Relaxed surfaces of PtCo3 (Pmma)

Miller indices refer to the conventional cell with roughly a = 3.7 Å, b = 3.6 Å, c = 7.3 Å. A slab's termination, or an adsorbate's site, needn't be the most stable one. Unless it was free, the lattice is the bulk crystal's, which may come from another functional.

A (001) slab (12 Co and 4 Pt atoms, net moment 23.5 μB), relaxed in RPBE:
16
Lattice="3.6881 0 0 0 3.7292 0 0 0 26.8645" pbc="T T F"
Pt 0 2.797 7.103
Co 1.844 0.932 7.239
Co 0 0.932 8.913
Co 1.844 2.797 8.914
Co 1.844 0.932 10.63
Co 0 2.797 10.628
Pt 0 0.932 12.44
Co 1.844 2.797 12.401
Pt 0 2.797 14.425
Co 1.844 0.932 14.463
Co 0 0.932 16.236
Co 1.844 2.797 16.235
Co 1.844 0.932 17.95
Co 0 2.797 17.952
Co 1.844 2.797 19.625
Pt 0 0.932 19.761

A (001) slab with O added as an adsorbate (48 Co, 1 O and 16 Pt atoms, net moment 94 μB), relaxed in RPBE with the first 32 atoms held:
65
Lattice="0 7.4584 0 -7.3762 -3.7292 0 0 0 26.8645" pbc="T T F"
Pt -3.688 -0.932 5.853
Pt -3.688 2.797 5.853
Pt 0 2.797 5.853
Pt 0 6.526 5.853
Co -5.532 -2.797 5.989
Co -5.532 0.932 5.989
Co -1.844 0.932 5.989
Co -1.844 4.662 5.989
Co -5.532 -0.932 7.664
Co -1.844 -0.932 7.664
Co -3.688 0.932 7.663
Co 0 0.932 7.663
Co -5.532 2.797 7.664
Co -1.844 2.797 7.664
Co -3.688 4.662 7.663
Co 0 4.662 7.663
Co -5.532 -2.797 9.38
Co -3.688 -0.932 9.378
Co -5.532 0.932 9.38
Co -1.844 0.932 9.38
Co -3.688 2.797 9.378
Co 0 2.797 9.378
Co -1.844 4.662 9.38
Co 0 6.526 9.378
Co -5.532 -0.932 11.151
Co -1.844 -0.932 11.151
Pt -3.688 0.932 11.19
Pt 0 0.932 11.19
Co -5.532 2.797 11.151
Co -1.844 2.797 11.151
Pt -3.688 4.662 11.19
Pt 0 4.662 11.19
Co -5.532 -2.794 13.205
Pt -3.69 -0.932 13.172
Co -5.532 0.934 13.204
Co -1.846 0.934 13.205
Pt -3.686 2.798 13.177
Pt 0 2.798 13.172
Co -1.843 4.663 13.206
Pt -0.002 6.527 13.177
Co -5.533 -0.927 14.983
Co -1.853 -0.934 14.985
Co -3.683 0.928 14.989
Co -0.004 0.939 14.989
Co -5.532 2.799 14.985
Co -1.836 2.795 14.986
Co -3.684 4.668 14.99
Co -0.005 4.656 14.989
Co -7.344 -0.934 16.72
Co -3.718 -0.935 16.717
Co -1.818 0.935 16.715
Co -5.534 0.96 16.679
Co -3.669 2.803 16.69
Co -5.532 4.658 16.658
Co -1.871 4.666 16.715
Co -0.022 6.532 16.69
Co -5.534 2.746 18.333
Co -1.842 -0.914 18.352
Co -1.847 2.812 18.352
Co -5.53 -0.892 18.48
Pt -3.676 0.949 18.49
Pt -0.016 4.677 18.49
Pt 0 0.893 18.566
Pt -3.69 4.621 18.567
O -5.53 -2.295 19.645

A (001) slab with O added as an adsorbate (48 Co, 1 O and 16 Pt atoms, net moment 94.4 μB), relaxed in RPBE with the first 32 atoms held:
65
Lattice="0 7.4584 0 -7.3762 -3.7292 0 0 0 26.8645" pbc="T T F"
Pt -3.688 -0.932 5.853
Pt -3.688 2.797 5.853
Pt 0 2.797 5.853
Pt 0 6.526 5.853
Co -5.532 -2.797 5.989
Co -5.532 0.932 5.989
Co -1.844 0.932 5.989
Co -1.844 4.662 5.989
Co -5.532 -0.932 7.664
Co -1.844 -0.932 7.664
Co -3.688 0.932 7.663
Co 0 0.932 7.663
Co -5.532 2.797 7.664
Co -1.844 2.797 7.664
Co -3.688 4.662 7.663
Co 0 4.662 7.663
Co -5.532 -2.797 9.38
Co -3.688 -0.932 9.378
Co -5.532 0.932 9.38
Co -1.844 0.932 9.38
Co -3.688 2.797 9.378
Co 0 2.797 9.378
Co -1.844 4.662 9.38
Co 0 6.526 9.378
Co -5.532 -0.932 11.151
Co -1.844 -0.932 11.151
Pt -3.688 0.932 11.19
Pt 0 0.932 11.19
Co -5.532 2.797 11.151
Co -1.844 2.797 11.151
Pt -3.688 4.662 11.19
Pt 0 4.662 11.19
Pt -3.688 -0.932 13.17
Co -5.532 0.934 13.211
Co -1.845 0.934 13.211
Pt -7.372 2.797 13.172
Pt -3.688 2.797 13.18
Pt -0.004 2.797 13.172
Co -5.532 4.659 13.211
Co -1.845 4.659 13.211
Co -5.542 -0.932 14.98
Co -3.688 0.928 14.99
Co 0 0.932 14.991
Co -5.541 2.797 14.999
Co -1.835 2.797 14.999
Co -3.688 4.666 14.99
Co 0 4.662 14.991
Co -1.834 6.526 14.98
Co -3.688 -0.932 16.647
Co -5.535 -2.762 16.709
Co -7.345 -0.932 16.716
Co -5.535 0.897 16.709
Co -1.841 0.897 16.709
Co -3.688 2.797 16.685
Co -1.841 4.697 16.709
Co -0.032 6.526 16.716
Co -5.558 2.797 18.327
Co -1.819 2.797 18.327
Co -5.461 -0.932 18.506
Co -1.916 -0.932 18.506
Pt 0 0.932 18.516
Pt -3.688 1.047 18.529
Pt -3.688 4.547 18.529
Pt 0 4.662 18.516
O -3.688 -0.932 19.504
